Relaxed structures: Pnma Ni3B(010) on Fm-3m Cu(100)

3 cells of Ni3B(010) on 10 of Cu(100), with [100] along [011]; the film is strained by −1.8% and −2.8% in the plane and +2.7% along its normal. The learned potential PET-MAD placed the film on the substrate, for up to three pairs of terminations. DFT then relaxed up to 6 Å on each side of the interface, with the rest of the substrate held and the rest of the film rigid, and the same atoms of each slab alone.

The interface (24 B, 70 Cu and 72 Ni atoms), relaxed in r2SCAN+rVV10:
166
Lattice="5.0479 0 0 0 12.6197 0 0 0 38.4" pbc="T T F"
Cu 0 2.523 7.08
Cu 2.524 2.523 7.08
Cu 0 5.047 7.08
Cu 2.524 5.047 7.08
Cu 0 7.571 7.08
Cu 2.524 7.571 7.08
Cu 0 10.095 7.08
Cu 2.524 10.095 7.08
Cu 0 12.618 7.08
Cu 2.524 12.618 7.08
Cu 1.261 1.261 8.799
Cu 3.785 1.261 8.799
Cu 1.261 3.784 8.799
Cu 3.785 3.784 8.799
Cu 1.261 6.308 8.799
Cu 3.785 6.308 8.799
Cu 1.261 8.832 8.799
Cu 3.785 8.832 8.799
Cu 1.261 11.356 8.799
Cu 3.785 11.356 8.799
Cu 0.001 0.001 10.576
Cu 2.525 0.001 10.576
Cu 0.001 2.525 10.576
Cu 2.525 2.525 10.576
Cu 0.001 5.049 10.576
Cu 2.525 5.049 10.576
Cu 0.001 7.573 10.576
Cu 2.525 7.573 10.576
Cu 0.001 10.097 10.576
Cu 2.525 10.097 10.576
Cu 1.262 1.262 12.33
Cu 3.786 1.262 12.33
Cu 1.262 3.786 12.33
Cu 3.786 3.786 12.33
Cu 1.262 6.31 12.33
Cu 3.786 6.31 12.33
Cu 1.262 8.834 12.33
Cu 3.786 8.834 12.33
Cu 1.262 11.358 12.33
Cu 3.786 11.358 12.33
Cu 0.004 0.022 14.109
Cu 2.524 0.02 14.107
Cu 2.519 2.524 14.111
Cu 5.043 2.523 14.111
Cu 0.001 5.028 14.106
Cu 2.528 5.027 14.109
Cu 0.004 7.583 14.079
Cu 2.524 7.583 14.076
Cu 2.527 10.085 14.079
Cu 5.047 10.085 14.076
Cu 1.276 6.337 15.808
Cu 3.798 6.347 15.801
Cu 1.273 11.321 15.801
Cu 3.8 11.331 15.808
Cu 1.26 1.317 15.917
Cu 3.772 1.289 15.908
Cu 3.784 3.731 15.916
Cu 1.248 3.759 15.907
Cu 1.25 8.84 15.872
Cu 3.775 8.828 15.873
Cu 0.023 5.122 17.521
Cu 2.592 5.129 17.499
Cu 0.068 12.54 17.5
Cu 2.546 12.544 17.523
Cu 0.006 7.567 17.597
Cu 2.529 10.1 17.595
Cu 2.467 7.534 17.692
Cu 4.99 10.134 17.692
Cu 4.888 2.424 17.88
Cu 2.365 2.625 17.879
Ni 1.311 0.83 19.338
Ni 3.835 4.223 19.338
Ni 3.853 8.603 19.328
Ni 1.33 9.068 19.328
Ni 3.879 0.221 19.41
Ni 1.355 4.833 19.411
Ni 3.12 6.395 19.892
Ni 0.571 6.996 19.929
Ni 3.095 10.678 19.925
Ni 0.596 11.277 19.89
Ni 3.114 2.191 20.17
Ni 0.59 2.863 20.169
B 1.683 6.008 21.242
B 4.184 7.476 21.218
B 1.661 10.197 21.215
B 4.206 11.664 21.241
Ni 4.893 5.14 21.345
Ni 2.378 8.329 21.339
Ni 4.902 9.343 21.337
Ni 2.369 12.53 21.345
Ni 4.905 0.893 21.435
B 1.652 1.739 21.411
B 4.177 3.312 21.412
Ni 2.383 4.16 21.436
Ni 0.615 7.136 22.537
Ni 3.139 10.536 22.537
Ni 3.159 2.118 22.649
Ni 0.636 2.934 22.649
Ni 3.151 6.355 22.553
Ni 0.626 11.316 22.552
Ni 1.329 0.802 23.443
Ni 3.855 4.25 23.443
Ni 1.323 5.061 23.446
Ni 3.855 8.444 23.425
Ni 1.329 9.228 23.425
Ni 3.85 12.611 23.446
B 2.821 1.179 24.692
Ni 4.624 2.031 24.692
Ni 2.103 3.024 24.692
B 0.302 3.866 24.693
B 2.821 5.386 24.692
Ni 4.624 6.237 24.692
Ni 2.103 7.23 24.692
B 0.302 8.073 24.693
B 2.821 9.592 24.692
Ni 4.624 10.444 24.692
Ni 2.103 11.437 24.692
B 0.302 12.279 24.693
Ni 3.856 0.02 25.952
Ni 1.33 0.82 25.953
Ni 3.856 4.226 25.952
Ni 1.33 5.026 25.953
Ni 3.856 8.433 25.952
Ni 1.33 9.233 25.953
Ni 3.162 2.117 26.791
Ni 0.634 2.918 26.792
Ni 3.162 6.324 26.791
Ni 0.634 7.125 26.792
Ni 3.162 10.53 26.791
Ni 0.634 11.332 26.792
B 1.666 1.756 28.034
B 4.188 3.283 28.036
B 1.666 5.962 28.034
B 4.188 7.489 28.036
B 1.666 10.169 28.034
B 4.188 11.696 28.036
Ni 4.917 0.906 28.055
Ni 2.39 4.13 28.054
Ni 4.917 5.113 28.055
Ni 2.39 8.337 28.054
Ni 4.917 9.32 28.055
Ni 2.39 12.543 28.054
Ni 3.153 2.097 29.283
Ni 0.629 2.939 29.282
Ni 3.153 6.304 29.283
Ni 0.629 7.146 29.282
Ni 3.153 10.511 29.283
Ni 0.629 11.352 29.282
Ni 1.298 0.844 30.207
Ni 3.822 4.191 30.208
Ni 1.298 5.051 30.207
Ni 3.822 8.398 30.208
Ni 1.298 9.257 30.207
Ni 3.822 12.604 30.208
B 2.831 1.271 31.23
B 0.307 3.764 31.23
B 2.831 5.478 31.23
B 0.307 7.971 31.23
B 2.831 9.684 31.23
B 0.307 12.178 31.23
Ni 4.617 1.987 31.378
Ni 2.092 3.048 31.382
Ni 4.617 6.194 31.378
Ni 2.092 7.254 31.382
Ni 4.617 10.4 31.378
Ni 2.092 11.461 31.382

The strained slab of Pnma Ni3B(010) alone (24 B and 72 Ni atoms), relaxed in r2SCAN+rVV10:
96
Lattice="5.0479 0 0 0 12.6197 0 0 0 25.6" pbc="T T F"
Ni 3.885 0.113 6.797
Ni 1.361 0.73 6.797
Ni 3.885 4.317 6.799
Ni 1.361 4.936 6.799
Ni 3.884 8.524 6.799
Ni 1.359 9.145 6.8
Ni 3.126 2.199 7.409
Ni 0.603 2.849 7.407
Ni 3.127 6.405 7.407
Ni 0.603 7.056 7.406
Ni 3.127 10.614 7.406
Ni 0.603 11.264 7.408
B 1.668 1.774 8.696
B 4.192 3.276 8.694
B 1.668 5.981 8.694
B 4.192 7.482 8.694
B 1.668 10.186 8.694
B 4.192 11.688 8.695
Ni 4.897 0.93 8.764
Ni 2.373 4.119 8.765
Ni 4.897 5.138 8.764
Ni 2.373 8.324 8.764
Ni 4.896 9.345 8.765
Ni 2.374 12.532 8.764
Ni 3.149 2.127 9.988
Ni 0.624 2.923 9.987
Ni 3.148 6.333 9.988
Ni 0.624 7.129 9.987
Ni 3.147 10.54 9.988
Ni 0.625 11.336 9.987
Ni 3.852 0.022 10.833
Ni 1.326 0.821 10.833
Ni 3.852 4.229 10.834
Ni 1.325 5.028 10.833
Ni 3.852 8.436 10.834
Ni 1.325 9.234 10.833
B 2.816 1.178 12.088
Ni 4.62 2.03 12.088
Ni 2.098 3.023 12.088
B 0.297 3.865 12.088
B 2.816 5.385 12.088
Ni 4.62 6.236 12.088
Ni 2.098 7.229 12.088
B 0.297 8.072 12.088
B 2.816 9.591 12.088
Ni 4.62 10.443 12.088
Ni 2.098 11.436 12.088
B 0.297 12.278 12.088
Ni 3.851 0.019 13.348
Ni 1.325 0.819 13.349
Ni 3.851 4.225 13.348
Ni 1.325 5.025 13.349
Ni 3.851 8.432 13.348
Ni 1.325 9.232 13.349
Ni 3.157 2.116 14.187
Ni 0.63 2.917 14.188
Ni 3.157 6.323 14.187
Ni 0.63 7.124 14.188
Ni 3.157 10.529 14.187
Ni 0.63 11.33 14.188
B 1.662 1.755 15.43
B 4.184 3.281 15.431
Ni 2.386 4.129 15.45
B 1.662 5.961 15.43
B 4.184 7.488 15.431
Ni 2.386 8.336 15.45
B 1.662 10.168 15.43
B 4.184 11.695 15.431
Ni 2.386 12.542 15.45
Ni 4.912 0.905 15.451
Ni 4.912 5.112 15.451
Ni 4.912 9.319 15.451
Ni 3.148 2.096 16.679
Ni 0.625 2.938 16.678
Ni 3.148 6.303 16.679
Ni 0.625 7.144 16.678
Ni 3.148 10.509 16.679
Ni 0.625 11.351 16.678
Ni 1.294 0.843 17.602
Ni 3.817 4.19 17.604
Ni 1.294 5.05 17.602
Ni 3.817 8.397 17.604
Ni 1.294 9.256 17.602
Ni 3.817 12.603 17.604
B 2.827 1.27 18.626
B 0.303 3.763 18.625
B 2.827 5.476 18.626
B 0.303 7.97 18.625
B 2.827 9.683 18.626
B 0.303 12.177 18.625
Ni 4.612 1.986 18.774
Ni 2.088 3.047 18.777
Ni 4.612 6.193 18.774
Ni 2.088 7.253 18.777
Ni 4.612 10.399 18.774
Ni 2.088 11.46 18.777

The interface (24 B, 70 Cu and 72 Ni atoms), relaxed in r2SCAN+rVV10:
166
Lattice="5.0479 0 0 0 12.6197 0 0 0 38.4" pbc="T T F"
Cu 0 2.523 6.922
Cu 2.524 2.523 6.922
Cu 0 5.047 6.922
Cu 2.524 5.047 6.922
Cu 0 7.571 6.922
Cu 2.524 7.571 6.922
Cu 0 10.095 6.922
Cu 2.524 10.095 6.922
Cu 0 12.618 6.922
Cu 2.524 12.618 6.922
Cu 1.261 1.261 8.639
Cu 3.785 1.261 8.639
Cu 1.261 3.784 8.639
Cu 3.785 3.784 8.639
Cu 1.261 6.308 8.639
Cu 3.785 6.308 8.639
Cu 1.261 8.832 8.639
Cu 3.785 8.832 8.639
Cu 1.261 11.356 8.639
Cu 3.785 11.356 8.639
Cu 0.001 0.001 10.417
Cu 2.525 0.001 10.417
Cu 0.001 2.525 10.417
Cu 2.525 2.525 10.417
Cu 0.001 5.049 10.417
Cu 2.525 5.049 10.417
Cu 0.001 7.573 10.417
Cu 2.525 7.573 10.417
Cu 0.001 10.097 10.417
Cu 2.525 10.097 10.417
Cu 1.262 1.262 12.171
Cu 3.786 1.262 12.171
Cu 1.262 3.786 12.171
Cu 3.786 3.786 12.171
Cu 1.262 6.31 12.171
Cu 3.786 6.31 12.171
Cu 1.262 8.834 12.171
Cu 3.786 8.834 12.171
Cu 1.262 11.358 12.171
Cu 3.786 11.358 12.171
Cu 0.004 0 13.948
Cu 2.528 0.001 13.947
Cu 0.002 2.552 13.925
Cu 2.526 2.551 13.924
Cu 2.519 5.033 13.945
Cu 5.047 5.032 13.943
Cu 2.523 7.593 13.944
Cu 5.043 7.592 13.946
Cu 0.002 10.068 13.928
Cu 2.525 10.066 13.929
Cu 1.259 6.33 15.649
Cu 3.784 6.299 15.649
Cu 1.271 1.342 15.666
Cu 3.795 1.341 15.651
Cu 1.272 11.284 15.652
Cu 3.794 11.28 15.667
Cu 1.253 3.753 15.765
Cu 3.778 3.768 15.781
Cu 1.253 8.852 15.795
Cu 3.777 8.865 15.78
Cu 0.024 0.006 17.201
Cu 2.551 0.004 17.204
Cu 0.043 5.106 17.405
Cu 2.474 5.11 17.4
Cu 2.565 7.506 17.422
Cu 4.995 7.499 17.423
Cu 2.532 2.449 17.657
Cu 4.978 2.44 17.681
Cu 0.01 10.185 17.653
Cu 2.452 10.198 17.68
Ni 3.819 0.567 19.102
Ni 1.259 3.822 19.135
Ni 3.791 4.372 19.149
Ni 1.268 8.298 19.144
Ni 3.781 8.83 19.134
Ni 1.288 12.092 19.105
Ni 0.499 5.875 20.182
Ni 3.023 6.786 20.187
B 2.325 0.667 20.332
Ni 0.565 1.591 20.258
B 2.317 4.981 20.344
B 4.843 7.68 20.344
Ni 3.088 11.07 20.255
B 4.847 11.991 20.341
Ni 2.988 2.524 20.356
B 4.842 3.368 20.446
B 2.319 9.293 20.446
Ni 0.463 10.135 20.357
Ni 3.809 0.423 21.616
Ni 1.305 3.842 21.599
Ni 3.827 4.619 21.578
Ni 1.304 8.043 21.577
Ni 3.83 8.82 21.599
Ni 1.288 12.24 21.617
Ni 1.98 1.727 22.441
Ni 4.537 2.517 22.422
Ni 2.007 5.947 22.373
Ni 4.532 6.715 22.373
Ni 2.014 10.146 22.422
Ni 4.505 10.937 22.44
Ni 0.238 0.511 23.7
B 3.485 1.374 23.685
B 0.969 2.9 23.696
Ni 2.779 3.744 23.684
Ni 0.247 4.742 23.682
B 3.481 5.598 23.661
B 0.957 7.065 23.661
Ni 2.771 7.921 23.68
Ni 0.256 8.921 23.685
B 3.494 9.762 23.695
B 0.96 11.288 23.685
Ni 2.761 12.152 23.698
Ni 1.995 1.726 24.942
Ni 4.517 2.525 24.943
Ni 1.995 5.932 24.942
Ni 4.517 6.732 24.943
Ni 1.995 10.139 24.942
Ni 4.517 10.939 24.943
Ni 3.822 0.418 25.782
Ni 1.301 3.823 25.78
Ni 3.822 4.624 25.782
Ni 1.301 8.03 25.78
Ni 3.822 8.831 25.782
Ni 1.301 12.236 25.78
B 2.33 0.778 27.036
Ni 0.528 1.624 27.024
Ni 3.054 2.616 27.026
B 4.855 3.464 27.033
B 2.33 4.984 27.036
Ni 0.528 5.831 27.024
Ni 3.054 6.823 27.026
B 4.855 7.671 27.033
B 2.33 9.191 27.036
Ni 0.528 10.037 27.024
Ni 3.054 11.03 27.026
B 4.855 11.877 27.033
Ni 3.825 0.416 28.291
Ni 1.3 3.823 28.291
Ni 3.825 4.623 28.291
Ni 1.3 8.029 28.291
Ni 3.825 8.829 28.291
Ni 1.3 12.236 28.291
Ni 1.994 1.717 29.091
Ni 4.519 2.521 29.093
Ni 1.994 5.923 29.091
Ni 4.519 6.728 29.093
Ni 1.994 10.13 29.091
Ni 4.519 10.934 29.093
Ni 0.242 0.485 30.406
B 3.498 1.37 30.352
B 0.973 2.863 30.355
Ni 2.765 3.75 30.405
Ni 0.242 4.692 30.406
B 3.498 5.577 30.352
B 0.973 7.07 30.355
Ni 2.765 7.957 30.405
Ni 0.242 8.898 30.406
B 3.498 9.783 30.352
B 0.973 11.276 30.355
Ni 2.765 12.164 30.405
Ni 2.001 1.715 31.546
Ni 4.52 2.522 31.547
Ni 2.001 5.922 31.546
Ni 4.52 6.729 31.547
Ni 2.001 10.129 31.546
Ni 4.52 10.935 31.547

The strained slab of Pnma Ni3B(010) alone (24 B and 72 Ni atoms), relaxed in r2SCAN+rVV10:
96
Lattice="5.0479 0 0 0 12.6197 0 0 0 25.6" pbc="T T F"
Ni 3.805 0.433 6.576
Ni 1.281 3.823 6.576
Ni 3.805 4.64 6.576
Ni 1.281 8.029 6.576
Ni 3.805 8.846 6.576
Ni 1.281 12.236 6.576
Ni 0.516 1.654 7.747
Ni 3.04 2.602 7.747
Ni 0.516 5.861 7.747
Ni 3.04 6.809 7.747
Ni 0.516 10.067 7.747
Ni 3.04 11.015 7.747
B 2.312 0.769 7.769
B 4.836 3.486 7.769
B 2.312 4.976 7.769
B 4.836 7.693 7.769
B 2.312 9.183 7.769
B 4.836 11.899 7.769
Ni 3.815 0.419 9.045
Ni 1.29 3.837 9.045
Ni 3.815 4.626 9.045
Ni 1.29 8.044 9.045
Ni 3.815 8.832 9.045
Ni 1.29 12.25 9.045
Ni 1.995 1.733 9.859
Ni 4.519 2.523 9.859
Ni 1.995 5.94 9.859
Ni 4.519 6.73 9.859
Ni 1.995 10.146 9.859
Ni 4.519 10.936 9.859
Ni 0.242 0.519 11.124
B 3.485 1.375 11.124
B 0.961 2.881 11.124
Ni 2.765 3.739 11.122
Ni 0.242 4.725 11.124
B 3.485 5.581 11.124
B 0.961 7.088 11.124
Ni 2.765 7.945 11.122
Ni 0.242 8.932 11.124
B 3.485 9.788 11.124
B 0.961 11.295 11.124
Ni 2.765 12.152 11.122
Ni 1.991 1.729 12.38
Ni 4.513 2.529 12.381
Ni 1.991 5.936 12.38
Ni 4.513 6.736 12.381
Ni 1.991 10.142 12.38
Ni 4.513 10.942 12.381
Ni 3.818 0.421 13.22
Ni 1.298 3.827 13.219
Ni 3.818 4.628 13.22
Ni 1.298 8.033 13.219
Ni 3.818 8.834 13.22
Ni 1.298 12.24 13.219
B 2.326 0.781 14.475
Ni 0.524 1.628 14.463
Ni 3.05 2.62 14.464
B 4.851 3.468 14.472
B 2.326 4.988 14.475
Ni 0.524 5.834 14.463
Ni 3.05 6.827 14.464
B 4.851 7.675 14.472
B 2.326 9.195 14.475
Ni 0.524 10.041 14.463
Ni 3.05 11.033 14.464
B 4.851 11.881 14.472
Ni 3.821 0.42 15.73
Ni 1.296 3.826 15.729
Ni 3.821 4.626 15.73
Ni 1.296 8.033 15.729
Ni 3.821 8.833 15.73
Ni 1.296 12.24 15.729
Ni 1.99 1.721 16.53
Ni 4.515 2.525 16.532
Ni 1.99 5.927 16.53
Ni 4.515 6.731 16.532
Ni 1.99 10.134 16.53
Ni 4.515 10.938 16.532
Ni 0.238 0.489 17.845
B 3.494 1.374 17.791
B 0.969 2.867 17.794
Ni 2.761 3.754 17.844
Ni 0.238 4.695 17.845
B 3.494 5.58 17.791
B 0.969 7.073 17.794
Ni 2.761 7.96 17.844
Ni 0.238 8.902 17.845
B 3.494 9.787 17.791
B 0.969 11.28 17.794
Ni 2.761 12.167 17.844
Ni 1.997 1.719 18.985
Ni 4.516 2.526 18.985
Ni 1.997 5.926 18.985
Ni 4.516 6.732 18.985
Ni 1.997 10.132 18.985
Ni 4.516 10.939 18.985

The interface (24 B, 70 Cu and 72 Ni atoms), relaxed in r2SCAN+rVV10:
166
Lattice="5.0479 0 0 0 12.6197 0 0 0 38.4" pbc="T T F"
Cu 0 2.523 7.066
Cu 2.524 2.523 7.066
Cu 0 5.047 7.066
Cu 2.524 5.047 7.066
Cu 0 7.571 7.066
Cu 2.524 7.571 7.066
Cu 0 10.095 7.066
Cu 2.524 10.095 7.066
Cu 0 12.618 7.066
Cu 2.524 12.618 7.066
Cu 1.261 1.261 8.784
Cu 3.785 1.261 8.784
Cu 1.261 3.784 8.784
Cu 3.785 3.784 8.784
Cu 1.261 6.308 8.784
Cu 3.785 6.308 8.784
Cu 1.261 8.832 8.784
Cu 3.785 8.832 8.784
Cu 1.261 11.356 8.784
Cu 3.785 11.356 8.784
Cu 0.001 0.001 10.561
Cu 2.525 0.001 10.561
Cu 0.001 2.525 10.561
Cu 2.525 2.525 10.561
Cu 0.001 5.049 10.561
Cu 2.525 5.049 10.561
Cu 0.001 7.573 10.561
Cu 2.525 7.573 10.561
Cu 0.001 10.097 10.561
Cu 2.525 10.097 10.561
Cu 1.262 1.262 12.315
Cu 3.786 1.262 12.315
Cu 1.262 3.786 12.315
Cu 3.786 3.786 12.315
Cu 1.262 6.31 12.315
Cu 3.786 6.31 12.315
Cu 1.262 8.834 12.315
Cu 3.786 8.834 12.315
Cu 1.262 11.358 12.315
Cu 3.786 11.358 12.315
Cu 0.015 2.513 14.045
Cu 0.003 0.006 14.087
Cu 2.541 0.009 14.085
Cu 2.525 2.523 14.059
Cu 2.534 5.045 14.069
Cu 0.008 5.059 14.062
Cu 2.519 7.596 14.083
Cu 5.022 7.591 14.102
Cu 0.005 10.063 14.111
Cu 2.515 10.071 14.104
Cu 3.841 3.785 15.742
Cu 1.28 6.303 15.745
Cu 1.277 1.286 15.827
Cu 1.285 11.355 15.82
Cu 3.814 11.351 15.81
Cu 3.79 1.364 15.877
Cu 1.252 3.713 15.865
Cu 3.754 6.357 15.888
Cu 3.715 8.83 15.947
Cu 1.22 8.748 15.988
Cu 0.053 0.133 17.541
Cu 2.663 4.732 17.509
Cu 0.138 5.232 17.486
Cu 2.628 12.603 17.496
Cu 0.031 10.188 17.574
Cu 2.477 10.173 17.701
Cu 4.588 2.866 17.933
Cu 2.161 7.099 17.861
Cu 2.035 2.325 18.015
Cu 4.638 7.658 17.985
Ni 3.797 1.034 19.425
B 3.077 3.685 19.428
Ni 1.242 4.39 19.431
Ni 3.796 5.564 19.431
B 0.598 6.281 19.373
Ni 1.335 8.732 19.425
B 3.204 11.735 19.369
Ni 1.368 0.033 19.515
B 0.548 1.844 19.534
Ni 3.895 9.673 19.544
B 0.673 10.583 19.547
B 3.134 7.847 19.574
Ni 2.106 2.381 20.591
Ni 4.571 3.174 20.561
Ni 2.035 6.629 20.626
Ni 4.682 7.458 20.669
Ni 4.609 11.64 20.737
Ni 2.161 10.789 20.765
Ni 0.281 1.129 21.534
Ni 2.789 4.504 21.478
Ni 0.243 5.296 21.49
Ni 2.788 0.315 21.569
Ni 2.817 8.674 21.564
Ni 0.303 9.535 21.578
Ni 1.034 3.308 22.735
B 1.765 1.475 22.815
Ni 3.567 2.332 22.759
B 4.272 4.172 22.771
B 1.748 5.641 22.751
Ni 3.562 6.502 22.753
Ni 1.053 7.49 22.79
B 4.305 8.344 22.821
B 1.788 9.881 22.83
Ni 3.592 10.715 22.817
Ni 1.054 11.729 22.804
B 4.293 12.57 22.806
Ni 2.786 4.511 24.03
Ni 0.272 5.304 24.033
Ni 2.803 0.314 24.061
Ni 0.265 1.111 24.053
Ni 2.799 8.709 24.064
Ni 0.283 9.508 24.068
Ni 2.097 2.406 24.883
Ni 4.618 3.207 24.884
Ni 2.097 6.612 24.883
Ni 4.618 7.414 24.884
Ni 2.097 10.819 24.883
Ni 4.618 11.62 24.884
Ni 1.322 0.201 26.144
Ni 3.851 1.195 26.144
B 0.607 2.046 26.144
B 3.124 3.567 26.144
Ni 1.322 4.408 26.144
Ni 3.851 5.401 26.144
B 0.607 6.253 26.144
B 3.124 7.773 26.144
Ni 1.322 8.614 26.144
Ni 3.851 9.608 26.144
B 0.607 10.46 26.144
B 3.124 11.98 26.144
Ni 2.099 2.398 27.396
Ni 4.621 3.206 27.396
Ni 2.099 6.605 27.396
Ni 4.621 7.413 27.396
Ni 2.099 10.811 27.396
Ni 4.621 11.619 27.396
Ni 2.789 0.295 28.226
Ni 0.266 1.102 28.227
Ni 2.789 4.502 28.226
Ni 0.266 5.309 28.227
Ni 2.789 8.709 28.226
Ni 0.266 9.515 28.227
B 1.747 1.449 29.511
Ni 3.566 2.29 29.454
Ni 1.041 3.316 29.455
B 4.269 4.157 29.513
B 1.747 5.656 29.511
Ni 3.566 6.496 29.454
Ni 1.041 7.522 29.455
B 4.269 8.363 29.513
B 1.747 9.862 29.511
Ni 3.566 10.703 29.454
Ni 1.041 11.729 29.455
B 4.269 12.57 29.513
Ni 2.815 0.381 30.81
Ni 0.291 1.025 30.808
Ni 2.815 4.588 30.81
Ni 0.291 5.231 30.808
Ni 2.815 8.794 30.81
Ni 0.291 9.438 30.808
Ni 2.051 2.498 31.406
Ni 4.575 3.114 31.407
Ni 2.051 6.704 31.406
Ni 4.575 7.321 31.407
Ni 2.051 10.911 31.406
Ni 4.575 11.527 31.407

The strained slab of Pnma Ni3B(010) alone (24 B and 72 Ni atoms), relaxed in r2SCAN+rVV10:
96
Lattice="5.0479 0 0 0 12.6197 0 0 0 25.6" pbc="T T F"
Ni 1.323 0.165 6.817
Ni 3.847 1.243 6.817
Ni 1.323 4.372 6.817
Ni 3.847 5.45 6.817
Ni 1.323 8.579 6.817
Ni 3.847 9.656 6.817
B 0.603 1.953 6.938
B 3.127 3.662 6.938
B 0.603 6.16 6.938
B 3.127 7.868 6.938
B 0.603 10.366 6.938
B 3.127 12.075 6.938
Ni 2.132 2.381 7.978
Ni 4.656 3.234 7.978
Ni 2.132 6.587 7.978
Ni 4.656 7.441 7.978
Ni 2.132 10.794 7.978
Ni 4.656 11.648 7.978
Ni 2.816 0.284 8.905
Ni 0.292 1.124 8.904
Ni 2.816 4.491 8.905
Ni 0.292 5.331 8.904
Ni 2.816 8.697 8.905
Ni 0.292 9.537 8.904
Ni 3.584 2.312 10.131
Ni 1.06 3.304 10.132
Ni 3.584 6.518 10.131
Ni 1.06 7.511 10.132
Ni 3.584 10.725 10.131
Ni 1.06 11.717 10.132
B 1.778 1.461 10.167
B 4.302 4.155 10.169
B 1.778 5.668 10.167
B 4.302 8.362 10.169
B 1.778 9.875 10.167
B 4.302 12.568 10.169
Ni 2.806 0.307 11.417
Ni 0.283 1.104 11.418
Ni 2.806 4.514 11.417
Ni 0.283 5.31 11.418
Ni 2.806 8.72 11.417
Ni 0.283 9.517 11.418
Ni 2.107 2.408 12.243
Ni 4.627 3.209 12.245
Ni 2.107 6.614 12.243
Ni 4.627 7.416 12.245
Ni 2.107 10.821 12.243
Ni 4.627 11.622 12.245
Ni 1.331 0.203 13.505
Ni 3.861 1.197 13.505
B 0.617 2.048 13.504
B 3.134 3.568 13.505
Ni 1.331 4.41 13.505
Ni 3.861 5.403 13.505
B 0.617 6.255 13.504
B 3.134 7.775 13.505
Ni 1.331 8.616 13.505
Ni 3.861 9.61 13.505
B 0.617 10.461 13.504
B 3.134 11.982 13.505
Ni 2.109 2.4 14.757
Ni 4.631 3.208 14.756
Ni 2.109 6.607 14.757
Ni 4.631 7.415 14.756
Ni 2.109 10.813 14.757
Ni 4.631 11.621 14.756
Ni 2.799 0.297 15.587
Ni 0.275 1.104 15.587
Ni 2.799 4.504 15.587
Ni 0.275 5.311 15.587
Ni 2.799 8.71 15.587
Ni 0.275 9.517 15.587
Ni 3.575 2.292 16.814
Ni 1.05 3.318 16.815
Ni 3.575 6.498 16.814
Ni 1.05 7.524 16.815
Ni 3.575 10.705 16.814
Ni 1.05 11.731 16.815
B 1.756 1.451 16.872
B 4.279 4.159 16.874
B 1.756 5.658 16.872
B 4.279 8.365 16.874
B 1.756 9.864 16.872
B 4.279 12.572 16.874
Ni 2.825 0.383 18.171
Ni 0.301 1.027 18.168
Ni 2.825 4.59 18.171
Ni 0.301 5.233 18.168
Ni 2.825 8.796 18.171
Ni 0.301 9.44 18.168
Ni 2.061 2.5 18.767
Ni 4.585 3.116 18.767
Ni 2.061 6.706 18.767
Ni 4.585 7.323 18.767
Ni 2.061 10.913 18.767
Ni 4.585 11.529 18.767
